Relaxed crystal structures

MoB (I41/amd), relaxed in PBEsol:
{"group": "I4_1/amd", "origin": 2, "cell": {"a": 3.102, "c": 16.884}, "sites": [["Mo", "8e", 0, 0.25, 0.0719], ["B", "8e", 0, 0.25, 0.2195]]}

MoCrB2 (Amm2), relaxed in r2SCAN:
{"group": "Amm2", "cell": {"a": 3.013, "b": 3.089, "c": 8.164}, "sites": [["Mo", "2a", 0, 0, 0], ["Cr", "2b", 0.5, 0, 0.2887], ["B", "2a", 0, 0, 0.7121], ["B", "2b", 0.5, 0, 0.5883]]}

ScMo (P4/nmm), relaxed in r2SCAN:
{"group": "P4/nmm", "origin": 2, "cell": {"a": 3.218, "c": 7.548}, "sites": [["Sc", "2c", 0.25, 0.25, 0.1739], ["Mo", "2c", 0.25, 0.25, 0.5921]]}

ScMo (Pm-3m), relaxed in r2SCAN:
{"group": "Pm-3m", "cell": {"a": 3.349}, "sites": [["Sc", "1a", 0, 0, 0], ["Mo", "1b", 0.5, 0.5, 0.5]]}
